Relaxed structures from a DFT study of Al on Si's site at the Si core of the basal 30° Shockley partial in SiC (P63mc)

They can include metastable forms and reference structures, such as a clean host or a free molecule. Learned potentials proposed many of the starting structures, and made any amorphous part.

Carriers that the clean core traps (448 C and 448 Si atoms, charge +2), relaxed in r2SCAN:
896
Lattice="19.1785 -20.1684 -0.681 18.2296 20.1684 0.7312 0 0 12.3107" pbc="T T T"
C 20.724 -0.311 0.03
Si 11.869 0.265 0.049
Si 17.147 0.312 0.04
Si 20.821 -2.201 0.145
C 15.399 -0.33 0.093
C 17.269 -17.957 0.182
Si 20.837 -17.332 0.189
C 20.887 -15.442 0.244
C 20.899 -5.352 0.248
Si 19.105 -4.729 0.234
C 19.059 -2.832 0.166
C 24.451 -2.792 0.2
Si 15.492 -2.219 0.198
Si 26.234 -2.169 0.234
C 15.553 -15.434 0.278
Si 19.116 -14.808 0.254
C 19.141 -12.913 0.287
C 24.502 -12.928 0.312
Si 15.588 -12.284 0.322
Si 20.927 -12.29 0.289
C 15.592 -10.403 0.324
C 20.932 -10.398 0.302
Si 17.37 -9.771 0.302
Si 22.714 -9.766 0.324
C 17.362 -7.879 0.286
C 22.707 -7.861 0.319
Si 15.582 -7.26 0.3
Si 20.918 -7.246 0.287
C 15.563 -5.375 0.274
Si 13.782 -4.755 0.314
Si 24.476 -4.703 0.284
C 13.744 -2.863 0.278
Si 10.25 -2.318 0.338
C 13.806 -12.903 0.362
C 10.256 -10.392 0.428
C 26.288 -10.405 0.383
Si 12.037 -9.772 0.376
Si 28.071 -9.775 0.449
C 12.033 -7.893 0.357
Si 10.253 -7.283 0.418
Si 26.284 -7.224 0.391
C 10.249 -5.413 0.422
C 26.281 -5.306 0.36
C 28.067 -7.858 0.473
Si 8.479 -4.783 0.496
Si 29.891 -4.71 0.532
C 8.486 -2.906 0.535
C 31.668 -5.348 0.587
C 29.925 -2.796 0.584
Si 4.998 -2.221 0.647
Si 8.666 0.247 0.591
C 3.218 -2.845 0.661
Si 31.747 -2.199 0.672
C 5.072 -0.328 0.746
C 31.844 -0.297 0.812
Si 3.324 0.312 0.772
Si 35.422 0.322 0.825
Si 30.128 0.377 0.866
C 3.424 2.202 0.869
Si 7.05 2.786 0.936
Si 33.748 2.85 0.95
C 8.847 2.114 0.989
C 30.209 2.246 1.011
C 7.09 4.684 0.994
Si 5.304 5.336 0.961
Si 7.112 7.856 1.039
Si 28.5 2.946 1.146
Si 10.698 5.294 1.122
Si 32.025 5.381 1.063
C 10.69 7.21 1.123
C 28.478 4.795 1.166
Si 26.705 5.423 1.25
C 26.709 7.293 1.237
Si 12.473 7.85 1.205
Si 28.486 7.91 1.174
C 12.464 9.753 1.214
Si 24.925 10.403 1.229
C 24.928 12.281 1.224
Si 12.472 12.918 1.242
C 24.999 2.268 1.336
C 12.498 4.683 1.26
C 23.182 4.756 1.332
Si 16.076 5.35 1.331
C 16.053 7.246 1.285
C 21.384 7.266 1.314
Si 17.827 7.877 1.306
Si 23.151 7.901 1.289
C 17.817 9.766 1.293
C 23.149 9.777 1.268
Si 14.248 10.388 1.26
Si 19.595 10.401 1.293
C 14.251 12.292 1.278
C 19.602 12.293 1.299
Si 17.827 12.915 1.306
Si 23.157 12.911 1.27
C 17.85 14.805 1.334
C 23.173 14.792 1.299
Si 16.081 15.436 1.331
Si 21.409 15.432 1.334
C 14.343 2.189 1.427
C 19.709 2.216 1.439
Si 12.524 2.785 1.356
Si 17.916 2.838 1.434
Si 23.209 2.877 1.388
C 17.867 4.726 1.364
Si 21.398 5.379 1.35
C 16.128 17.333 1.389
Si 17.922 17.963 1.409
Si 19.808 0.322 1.548
Si 25.093 0.394 1.488
C 17.998 19.859 1.487
C 18.065 -0.322 1.583
C 23.382 -0.294 1.557
Si 14.453 0.298 1.605
C 19.93 -17.959 1.713
Si 18.171 -17.327 1.73
C 16.397 -2.846 1.736
C 21.74 -2.819 1.705
Si 18.151 -2.21 1.692
Si 23.508 -2.189 1.706
C 12.665 -0.352 1.697
C 18.215 -15.439 1.787
Si 16.451 -14.801 1.817
Si 21.794 -14.816 1.793
C 21.819 -12.916 1.826
Si 18.254 -12.288 1.832
Si 23.607 -12.297 1.849
C 18.26 -10.401 1.839
Si 20.039 -9.768 1.838
C 14.694 -7.881 1.848
C 20.031 -7.871 1.826
Si 18.248 -7.253 1.818
C 18.227 -5.364 1.784
C 23.584 -5.335 1.823
Si 16.441 -4.739 1.796
Si 21.782 -4.721 1.781
C 27.191 -2.741 1.838
Si 12.829 -2.234 1.81
C 16.471 -12.912 1.851
Si 12.925 -12.272 1.911
C 12.926 -10.399 1.906
C 23.61 -10.398 1.869
Si 14.703 -9.769 1.866
Si 25.393 -9.767 1.913
C 25.388 -7.851 1.92
Si 12.913 -7.264 1.884
Si 23.597 -7.237 1.863
C 12.895 -5.379 1.869
Si 11.114 -4.757 1.944
Si 27.185 -4.681 1.91
Si 9.363 -9.771 1.976
C 9.362 -7.898 1.962
Si 7.588 -7.274 2.022
Si 28.966 -7.234 2.029
C 7.597 -5.4 2.045
C 28.972 -5.32 2.043
C 11.068 -2.832 1.952
Si 5.838 -4.749 2.104
Si 32.58 -4.726 2.149
Si 7.665 -2.259 2.116
Si 29.017 -2.187 2.116
C 5.875 -2.856 2.161
C 32.623 -2.823 2.21
Si 2.347 -2.209 2.211
C 7.826 -0.367 2.194
Si 34.43 -2.203 2.253
C 2.416 -0.314 2.288
C 29.15 -0.273 2.35
C 34.506 -0.306 2.348
Si 0.667 0.319 2.308
Si 6.025 0.287 2.275
Si 32.757 0.335 2.375
C 6.125 2.174 2.442
Si 4.345 2.819 2.426
C 32.843 2.22 2.482
C 4.394 4.712 2.484
Si 9.781 2.726 2.619
Si 31.107 2.875 2.555
C 9.792 4.644 2.625
C 31.124 4.753 2.607
Si 8.001 5.307 2.558
C 8.008 7.22 2.583
C 27.592 2.336 2.711
Si 29.371 5.419 2.691
C 29.374 7.289 2.701
Si 9.793 7.845 2.651
C 9.787 9.754 2.678
Si 11.57 10.388 2.743
Si 27.604 0.541 2.759
C 25.824 4.793 2.811
Si 13.395 5.328 2.801
C 13.376 7.23 2.76
C 24.043 7.284 2.826
Si 15.154 7.865 2.811
Si 20.491 7.888 2.85
Si 25.815 7.909 2.781
C 15.143 9.76 2.805
C 20.485 9.772 2.831
C 25.815 9.778 2.76
Si 16.924 10.394 2.828
Si 22.26 10.405 2.811
C 11.569 12.3 2.767
C 16.93 12.292 2.84
C 22.267 12.291 2.811
Si 15.152 12.913 2.826
Si 20.494 12.916 2.838
C 11.608 2.135 2.898
C 22.358 2.231 2.945
Si 25.819 2.937 2.854
C 15.192 4.713 2.871
C 20.528 4.737 2.901
Si 18.742 5.363 2.895
Si 24.045 5.406 2.856
C 18.721 7.256 2.853
C 15.174 14.809 2.854
C 20.515 14.802 2.867
Si 18.748 15.435 2.883
C 18.792 17.33 2.938
C 17.041 2.206 2.983
Si 15.239 2.824 2.955
Si 20.571 2.851 2.964
C 15.408 -0.334 3.137
C 20.708 -0.312 3.105
C 26.039 -0.268 3.084
Si 17.151 0.311 3.096
Si 22.446 0.339 3.07
C 19.054 -2.834 3.245
Si 20.815 -2.202 3.223
C 17.267 -17.956 3.258
Si 20.838 -17.333 3.265
C 20.888 -15.442 3.321
Si 19.116 -14.808 3.331
C 15.564 -5.376 3.349
C 20.898 -5.354 3.326
Si 19.104 -4.73 3.312
C 13.745 -2.867 3.335
C 24.444 -2.795 3.28
Si 15.493 -2.222 3.262
Si 26.225 -2.167 3.319
Si 11.793 0.255 3.298
C 15.552 -15.433 3.354
C 13.806 -12.902 3.438
C 19.141 -12.913 3.365
C 24.499 -12.925 3.39
Si 15.588 -12.284 3.398
Si 20.927 -12.29 3.366
C 15.592 -10.403 3.399
C 20.932 -10.398 3.38
Si 17.37 -9.771 3.379
Si 22.714 -9.767 3.401
C 12.033 -7.892 3.434
C 17.363 -7.879 3.362
C 22.706 -7.863 3.397
Si 15.583 -7.26 3.377
Si 20.918 -7.247 3.364
C 26.279 -5.307 3.441
Si 13.783 -4.757 3.386
Si 24.473 -4.704 3.364
C 10.257 -10.39 3.505
C 26.288 -10.405 3.461
Si 12.037 -9.771 3.451
Si 28.071 -9.775 3.526
Si 10.253 -7.284 3.486
Si 26.283 -7.224 3.471
C 10.248 -5.416 3.493
C 28.067 -7.858 3.551
Si 8.476 -4.789 3.584
Si 29.889 -4.704 3.613
C 8.474 -2.917 3.646
Si 10.229 -2.316 3.599
C 31.667 -5.346 3.665
C 3.218 -2.844 3.733
C 29.919 -2.788 3.666
Si 4.999 -2.221 3.717
Si 31.74 -2.195 3.752
C 5.081 -0.327 3.789
Si 3.329 0.312 3.829
Si 8.594 0.262 3.84
C 31.828 -0.292 3.893
Si 35.42 0.323 3.9
C 3.427 2.201 3.943
Si 30.102 0.38 3.987
Si 7.036 2.801 4.021
Si 33.746 2.851 4.027
Si 5.3 5.341 4.04
C 8.812 2.138 4.085
C 30.197 2.253 4.093
C 7.082 4.694 4.073
Si 32.024 5.382 4.141
Si 7.112 7.856 4.117
C 10.219 -0.507 4.161
Si 28.48 2.952 4.248
C 28.479 4.805 4.242
Si 10.7 5.295 4.196
C 10.691 7.21 4.199
C 12.504 4.688 4.331
Si 26.705 5.428 4.329
C 26.708 7.297 4.314
Si 12.473 7.85 4.283
Si 28.486 7.912 4.25
C 12.465 9.753 4.292
C 23.149 9.778 4.345
Si 14.248 10.388 4.337
Si 24.925 10.404 4.306
C 24.929 12.283 4.3
Si 12.471 12.92 4.32
Si 23.158 12.911 4.345
C 24.987 2.26 4.414
Si 12.537 2.795 4.428
C 17.865 4.725 4.442
C 23.18 4.756 4.41
Si 16.075 5.348 4.409
Si 21.398 5.379 4.428
C 16.052 7.245 4.363
C 21.383 7.267 4.391
Si 17.826 7.877 4.384
Si 23.15 7.903 4.367
C 17.817 9.766 4.37
Si 19.595 10.401 4.371
C 14.251 12.293 4.355
C 19.602 12.293 4.377
Si 17.826 12.915 4.383
C 17.85 14.805 4.412
C 23.173 14.793 4.372
Si 16.081 15.437 4.408
Si 21.409 15.432 4.409
C 14.36 2.191 4.499
C 19.707 2.215 4.518
Si 17.913 2.836 4.513
Si 23.209 2.875 4.466
C 16.127 17.334 4.464
Si 17.922 17.963 4.486
C 23.349 -0.295 4.618
Si 19.798 0.321 4.628
Si 25.068 0.374 4.569
C 17.996 19.859 4.564
C 18.047 -0.321 4.664
Si 14.539 0.297 4.668
C 19.932 -17.96 4.79
Si 18.171 -17.328 4.806
C 16.386 -2.842 4.815
C 21.732 -2.823 4.781
Si 18.144 -2.21 4.771
Si 23.496 -2.185 4.781
C 12.85 -0.367 4.754
C 18.215 -15.439 4.864
Si 16.45 -14.801 4.895
Si 21.791 -14.812 4.872
C 16.47 -12.911 4.929
C 21.817 -12.914 4.904
Si 18.254 -12.288 4.909
Si 23.606 -12.297 4.927
C 18.259 -10.401 4.917
C 23.609 -10.398 4.947
Si 14.709 -9.774 4.944
Si 20.039 -9.769 4.916
C 14.706 -7.893 4.925
C 20.03 -7.872 4.904
Si 18.246 -7.253 4.896
Si 23.596 -7.238 4.94
C 12.929 -5.418 4.946
C 18.224 -5.364 4.862
C 23.581 -5.338 4.901
Si 16.436 -4.737 4.874
Si 21.78 -4.722 4.859
C 27.191 -2.74 4.913
Si 12.875 -2.261 4.884
Si 12.926 -12.268 4.988
C 12.928 -10.395 4.983
Si 25.393 -9.766 4.992
C 9.365 -7.89 5.041
C 25.387 -7.851 4.999
Si 12.931 -7.284 4.962
Si 11.154 -4.836 5.019
Si 27.186 -4.676 4.988
C 11.169 -3.008 5.021
Si 9.365 -9.767 5.054
Si 7.588 -7.275 5.102
Si 28.966 -7.233 5.107
C 7.589 -5.405 5.125
C 28.972 -5.32 5.121
Si 5.828 -4.755 5.182
Si 32.582 -4.726 5.225
C 5.842 -2.869 5.241
Si 7.602 -2.251 5.198
Si 29.015 -2.16 5.207
C 32.627 -2.824 5.283
Si 2.354 -2.209 5.288
Si 34.431 -2.203 5.327
C 7.614 -0.358 5.295
C 2.434 -0.313 5.363
C 34.513 -0.305 5.419
Si 0.674 0.318 5.383
Si 5.928 0.303 5.366
Si 32.768 0.336 5.448
C 29.141 -0.257 5.473
C 6.1 2.188 5.522
Si 4.334 2.831 5.506
C 32.844 2.223 5.557
Si 31.104 2.876 5.632
C 4.388 4.72 5.562
Si 8.003 5.308 5.635
Si 9.8 2.739 5.687
C 9.798 4.652 5.702
C 31.125 4.756 5.684
C 8.008 7.221 5.661
Si 9.793 7.845 5.729
C 27.585 2.376 5.782
Si 29.375 5.43 5.764
C 13.375 7.228 5.839
C 29.376 7.298 5.777
C 9.787 9.754 5.755
C 25.816 9.781 5.838
Si 11.57 10.388 5.821
C 11.569 12.3 5.845
C 10.245 -0.515 5.9
Si 25.829 2.941 5.918
C 25.819 4.801 5.887
Si 13.393 5.324 5.882
Si 24.045 5.409 5.932
C 18.722 7.256 5.93
C 24.041 7.287 5.904
Si 15.153 7.864 5.889
Si 20.491 7.888 5.928
Si 25.815 7.912 5.859
C 15.143 9.759 5.883
C 20.486 9.772 5.909
Si 16.924 10.394 5.906
Si 22.261 10.406 5.889
C 16.93 12.292 5.917
C 22.268 12.293 5.889
Si 15.152 12.913 5.904
Si 20.495 12.917 5.916
C 15.175 14.808 5.931
C 20.516 14.803 5.944
C 11.639 2.154 5.958
C 22.359 2.23 6.026
Si 15.235 2.823 6.036
Si 20.573 2.85 6.043
C 15.191 4.712 5.951
C 20.529 4.737 5.979
Si 18.743 5.363 5.973
Si 18.75 15.436 5.96
C 18.795 17.332 6.015
C 25.946 -0.287 6.09
Si 22.446 0.337 6.143
Si 27.58 0.559 6.138
C 17.039 2.206 6.065
C 15.4 -0.33 6.249
C 20.708 -0.313 6.184
Si 11.87 0.265 6.205
Si 17.148 0.312 6.196
C 17.268 -17.957 6.334
Si 20.836 -17.333 6.344
C 19.053 -2.835 6.322
Si 20.814 -2.203 6.301
C 15.552 -15.433 6.432
C 20.886 -15.442 6.399
Si 19.115 -14.808 6.409
C 19.14 -12.913 6.443
Si 20.926 -12.29 6.445
C 17.363 -7.878 6.442
Si 20.917 -7.247 6.442
C 15.564 -5.375 6.43
C 20.897 -5.354 6.404
Si 19.103 -4.731 6.39
Si 24.47 -4.705 6.441
C 13.744 -2.862 6.434
C 24.431 -2.803 6.354
Si 15.493 -2.219 6.353
Si 26.203 -2.151 6.374
C 13.805 -12.901 6.517
C 24.501 -12.928 6.468
Si 15.588 -12.284 6.477
C 15.593 -10.402 6.479
C 20.932 -10.398 6.458
C 26.288 -10.405 6.539
Si 12.038 -9.77 6.531
Si 17.37 -9.771 6.457
Si 22.714 -9.766 6.479
C 12.033 -7.892 6.512
C 22.706 -7.863 6.476
Si 15.583 -7.259 6.455
Si 26.284 -7.222 6.548
C 26.279 -5.304 6.518
Si 13.782 -4.755 6.469
Si 10.25 -2.317 6.493
C 10.257 -10.39 6.583
Si 28.071 -9.774 6.604
C 28.067 -7.857 6.628
Si 10.253 -7.283 6.573
C 10.249 -5.413 6.578
C 31.671 -5.349 6.742
Si 8.479 -4.783 6.651
Si 29.895 -4.705 6.688
C 8.486 -2.906 6.69
C 29.935 -2.798 6.739
Si 8.666 0.247 6.747
C 3.217 -2.844 6.816
Si 4.997 -2.221 6.803
Si 31.754 -2.195 6.827
C 5.071 -0.328 6.901
Si 3.324 0.312 6.927
C 31.874 -0.295 6.967
Si 35.421 0.322 6.976
Si 30.149 0.355 7.037
C 3.424 2.202 7.024
C 8.847 2.114 7.144
Si 7.05 2.786 7.091
Si 33.746 2.85 7.103
C 7.09 4.684 7.149
Si 5.304 5.336 7.117
C 30.202 2.248 7.166
Si 32.023 5.383 7.218
Si 7.112 7.856 7.195
Si 28.487 2.984 7.296
C 28.49 4.831 7.318
Si 10.698 5.294 7.277
C 10.691 7.21 7.278
Si 28.487 7.912 7.329
C 12.499 4.683 7.415
Si 26.709 5.431 7.402
C 16.053 7.246 7.44
C 26.708 7.3 7.391
Si 12.473 7.85 7.36
Si 23.151 7.902 7.445
C 12.464 9.753 7.369
C 17.818 9.766 7.448
C 23.149 9.778 7.424
Si 14.248 10.388 7.415
Si 19.595 10.401 7.449
Si 24.925 10.403 7.385
C 14.252 12.291 7.433
C 24.928 12.281 7.379
Si 12.473 12.919 7.398
Si 23.157 12.911 7.425
C 25 2.255 7.489
Si 12.524 2.785 7.512
Si 23.218 2.872 7.543
C 17.867 4.726 7.52
C 23.183 4.754 7.487
Si 16.076 5.35 7.486
Si 21.4 5.377 7.506
C 21.384 7.266 7.469
Si 17.827 7.877 7.462
C 19.602 12.293 7.454
Si 17.827 12.915 7.461
C 17.85 14.806 7.489
C 23.173 14.792 7.455
Si 16.081 15.437 7.485
Si 21.409 15.432 7.489
C 16.127 17.335 7.541
Si 25.069 0.361 7.627
C 14.343 2.189 7.582
C 19.71 2.215 7.597
Si 17.916 2.838 7.591
Si 17.922 17.963 7.562
C 17.997 19.859 7.638
C 18.066 -0.322 7.743
C 23.351 -0.299 7.711
Si 19.808 0.322 7.708
Si 18.151 -2.211 7.85
Si 14.454 0.298 7.761
C 19.929 -17.96 7.868
Si 18.169 -17.328 7.885
C 18.214 -15.44 7.942
Si 21.794 -14.816 7.948
C 18.227 -5.364 7.941
Si 21.78 -4.722 7.937
C 16.397 -2.846 7.893
C 21.732 -2.823 7.861
Si 23.498 -2.189 7.859
C 12.666 -0.352 7.853
Si 16.45 -14.802 7.972
C 16.47 -12.912 8.006
C 21.818 -12.917 7.981
Si 18.254 -12.288 7.987
Si 23.607 -12.297 8.004
C 18.26 -10.401 7.994
C 23.61 -10.398 8.024
Si 14.704 -9.768 8.022
Si 20.039 -9.769 7.994
C 14.695 -7.88 8.003
C 20.031 -7.872 7.983
Si 12.914 -7.264 8.04
Si 18.248 -7.253 7.974
Si 23.596 -7.237 8.019
C 12.895 -5.379 8.024
C 23.582 -5.336 7.981
Si 16.441 -4.739 7.952
C 27.206 -2.721 7.981
Si 12.829 -2.234 7.965
Si 12.926 -12.269 8.068
C 12.928 -10.396 8.061
Si 9.364 -9.771 8.132
Si 25.393 -9.766 8.069
C 9.362 -7.899 8.118
C 25.387 -7.851 8.076
Si 11.114 -4.757 8.1
Si 27.191 -4.666 8.061
C 11.068 -2.832 8.107
Si 7.589 -7.274 8.178
Si 28.966 -7.233 8.183
C 7.597 -5.4 8.2
C 28.975 -5.319 8.197
Si 5.838 -4.749 8.259
Si 32.583 -4.727 8.303
C 5.875 -2.856 8.316
Si 7.665 -2.259 8.271
Si 29.051 -2.169 8.279
C 7.825 -0.367 8.35
C 32.63 -2.825 8.364
Si 2.347 -2.209 8.366
Si 34.434 -2.203 8.407
C 2.415 -0.314 8.443
Si 6.024 0.287 8.43
C 34.522 -0.307 8.503
Si 0.665 0.319 8.463
Si 32.776 0.332 8.53
Si 27.646 0.555 8.517
C 29.28 -0.293 8.574
C 6.124 2.174 8.597
C 32.849 2.22 8.635
Si 4.344 2.819 8.581
C 4.394 4.712 8.639
Si 31.109 2.873 8.702
Si 8.001 5.307 8.713
C 8.008 7.22 8.739
Si 9.781 2.726 8.775
C 9.792 4.644 8.78
C 31.127 4.754 8.762
Si 29.377 5.429 8.845
Si 9.793 7.846 8.807
C 9.787 9.754 8.833
C 27.625 2.373 8.862
C 13.376 7.23 8.915
C 29.376 7.297 8.86
Si 25.816 7.91 8.936
C 25.815 9.778 8.916
Si 11.57 10.388 8.898
C 11.569 12.3 8.922
Si 25.854 2.932 8.988
C 15.193 4.713 9.026
C 25.829 4.795 8.961
Si 13.395 5.328 8.956
Si 24.051 5.404 9.008
C 18.722 7.256 9.008
C 24.044 7.284 8.981
Si 15.154 7.865 8.966
Si 20.491 7.888 9.005
C 15.144 9.759 8.961
C 20.485 9.771 8.987
Si 16.925 10.394 8.984
Si 22.26 10.405 8.967
C 16.931 12.292 8.995
C 22.267 12.291 8.967
Si 15.153 12.913 8.981
Si 20.494 12.916 8.993
C 15.177 14.808 9.009
C 20.515 14.802 9.022
Si 18.748 15.436 9.038
C 11.608 2.135 9.053
C 17.041 2.206 9.139
C 22.363 2.23 9.103
Si 15.239 2.824 9.11
Si 20.574 2.85 9.12
C 20.529 4.736 9.057
Si 18.743 5.363 9.051
C 18.791 17.33 9.093
C 26.077 -0.245 9.199
Si 22.455 0.339 9.227
C 15.408 -0.334 9.294
C 20.715 -0.312 9.271
Si 17.152 0.311 9.254
C 17.269 -17.958 9.414
Si 20.837 -17.333 9.42
C 19.056 -2.833 9.403
C 24.453 -2.788 9.428
Si 15.493 -2.222 9.419
Si 20.817 -2.202 9.381
C 15.553 -15.434 9.511
C 20.887 -15.443 9.477
Si 19.116 -14.808 9.487
C 19.141 -12.914 9.52
C 24.499 -12.925 9.545
Si 20.927 -12.291 9.522
C 20.932 -10.398 9.535
Si 17.37 -9.771 9.534
C 17.363 -7.879 9.518
Si 15.583 -7.26 9.533
Si 20.918 -7.247 9.521
C 15.564 -5.376 9.505
C 20.898 -5.353 9.483
Si 13.783 -4.757 9.542
Si 19.104 -4.73 9.469
Si 24.478 -4.698 9.516
C 13.745 -2.867 9.491
Si 26.236 -2.136 9.451
Si 11.793 0.254 9.453
C 13.806 -12.902 9.595
Si 15.588 -12.284 9.553
C 15.593 -10.403 9.554
C 26.288 -10.405 9.617
Si 12.037 -9.771 9.607
Si 22.714 -9.767 9.557
C 12.033 -7.892 9.59
C 22.706 -7.863 9.554
Si 10.253 -7.284 9.642
Si 26.285 -7.221 9.623
C 10.248 -5.416 9.648
C 26.283 -5.302 9.592
C 10.257 -10.39 9.663
Si 28.071 -9.774 9.681
C 28.067 -7.857 9.705
Si 8.476 -4.789 9.74
C 31.672 -5.352 9.82
Si 29.896 -4.714 9.767
C 8.474 -2.917 9.801
C 29.938 -2.81 9.823
Si 10.229 -2.316 9.754
C 3.218 -2.844 9.888
Si 4.999 -2.221 9.872
Si 31.756 -2.196 9.909
C 5.08 -0.327 9.944
Si 3.328 0.312 9.984
Si 8.594 0.262 9.996
C 31.878 -0.297 10.06
Si 35.424 0.321 10.059
Si 30.154 0.36 10.094
C 3.426 2.201 10.099
C 8.812 2.138 10.24
C 30.22 2.242 10.248
Si 7.036 2.801 10.176
Si 33.748 2.85 10.181
C 7.082 4.694 10.229
Si 5.3 5.341 10.195
C 10.219 -0.507 10.316
Si 32.024 5.382 10.295
Si 7.112 7.856 10.272
Si 28.508 2.951 10.36
C 28.488 4.805 10.402
Si 10.7 5.295 10.351
C 10.691 7.21 10.354
Si 12.473 7.85 10.438
Si 28.487 7.911 10.409
C 12.465 9.753 10.447
C 12.504 4.688 10.486
Si 26.711 5.423 10.478
C 16.052 7.245 10.518
C 21.385 7.266 10.547
C 26.71 7.294 10.469
Si 17.826 7.877 10.54
Si 23.152 7.901 10.521
C 17.817 9.766 10.526
C 23.15 9.777 10.501
Si 14.249 10.387 10.493
Si 19.595 10.4 10.526
Si 24.925 10.403 10.462
C 14.253 12.29 10.511
C 19.602 12.293 10.532
C 24.929 12.282 10.456
Si 12.474 12.917 10.475
Si 17.827 12.915 10.539
Si 23.158 12.911 10.501
C 23.173 14.793 10.527
C 25.006 2.269 10.562
Si 12.537 2.795 10.583
Si 23.217 2.876 10.617
C 17.866 4.725 10.597
C 23.184 4.756 10.564
Si 16.075 5.348 10.564
Si 21.401 5.378 10.582
C 17.85 14.805 10.568
Si 16.081 15.436 10.564
Si 21.409 15.432 10.564
C 16.128 17.334 10.622
Si 17.922 17.963 10.642
Si 25.115 0.395 10.68
C 14.359 2.191 10.654
C 19.708 2.215 10.674
Si 17.914 2.836 10.669
C 17.998 19.858 10.722
C 18.05 -0.32 10.822
C 23.396 -0.292 10.788
Si 14.538 0.298 10.823
Si 19.802 0.321 10.787
C 19.932 -17.961 10.946
C 21.744 -2.818 10.937
Si 18.145 -2.209 10.927
Si 23.514 -2.186 10.934
C 12.849 -0.367 10.909
Si 18.171 -17.328 10.963
C 18.216 -15.44 11.02
Si 21.791 -14.812 11.027
C 18.224 -5.363 11.018
Si 16.436 -4.737 11.03
Si 21.785 -4.72 11.014
C 16.387 -2.842 10.971
Si 12.874 -2.261 11.039
Si 16.451 -14.802 11.05
C 16.47 -12.911 11.084
C 21.817 -12.914 11.059
Si 12.926 -12.271 11.145
Si 18.254 -12.288 11.065
Si 23.607 -12.297 11.083
C 12.927 -10.398 11.139
C 18.259 -10.401 11.072
C 23.61 -10.397 11.102
Si 14.708 -9.775 11.099
Si 20.039 -9.769 11.072
Si 25.394 -9.766 11.146
C 14.705 -7.894 11.081
C 20.03 -7.871 11.06
Si 12.93 -7.284 11.117
Si 18.246 -7.252 11.052
Si 23.598 -7.235 11.095
C 12.928 -5.418 11.101
C 23.586 -5.333 11.055
Si 27.188 -4.676 11.138
C 27.199 -2.734 11.064
Si 9.365 -9.767 11.209
C 9.365 -7.891 11.197
C 25.389 -7.85 11.153
Si 11.154 -4.836 11.174
C 11.168 -3.008 11.177
Si 7.587 -7.275 11.257
Si 28.966 -7.235 11.262
C 7.589 -5.405 11.281
C 28.973 -5.323 11.275
Si 5.828 -4.755 11.337
Si 29.028 -2.187 11.342
Si 32.583 -4.729 11.382
C 5.842 -2.869 11.396
C 32.63 -2.828 11.445
Si 7.602 -2.251 11.353
Si 2.354 -2.209 11.444
C 7.614 -0.358 11.45
Si 34.434 -2.204 11.487
C 2.435 -0.314 11.52
Si 0.675 0.317 11.541
Si 5.928 0.303 11.521
C 29.18 -0.278 11.582
C 34.52 -0.308 11.586
Si 32.777 0.333 11.607
C 6.1 2.188 11.678
C 32.851 2.22 11.717
Si 4.334 2.831 11.661
C 4.388 4.72 11.718
Si 9.8 2.739 11.842
Si 31.115 2.875 11.779
C 31.128 4.752 11.841
Si 8.003 5.308 11.79
C 8.008 7.22 11.816
Si 27.62 0.54 11.897
C 27.603 2.336 11.93
C 9.797 4.652 11.857
Si 29.375 5.42 11.922
C 29.375 7.29 11.938
Si 9.793 7.845 11.884
C 9.787 9.753 11.91
C 25.828 4.792 12.041
Si 13.393 5.324 12.037
C 13.374 7.228 11.994
Si 15.153 7.864 12.044
Si 25.817 7.909 12.014
C 15.143 9.759 12.039
C 25.816 9.779 11.994
Si 11.57 10.387 11.976
Si 22.261 10.406 12.044
C 11.569 12.299 12
C 22.268 12.293 12.044
C 10.245 -0.515 12.055
C 11.639 2.154 12.113
Si 25.829 2.937 12.073
C 15.191 4.713 12.107
C 20.53 4.736 12.134
Si 18.743 5.363 12.128
Si 24.048 5.405 12.086
C 18.722 7.256 12.086
C 24.044 7.283 12.059
Si 20.492 7.888 12.082
C 20.486 9.772 12.064
Si 16.924 10.394 12.061
C 16.93 12.291 12.073
Si 15.153 12.912 12.059
Si 20.495 12.917 12.071
C 15.176 14.807 12.088
C 20.516 14.803 12.1
Si 18.75 15.436 12.116
C 17.038 2.206 12.22
C 22.366 2.231 12.178
Si 15.235 2.823 12.191
Si 20.574 2.851 12.196
C 18.795 17.331 12.171
C 26.067 -0.263 12.321
Si 22.467 0.341 12.3
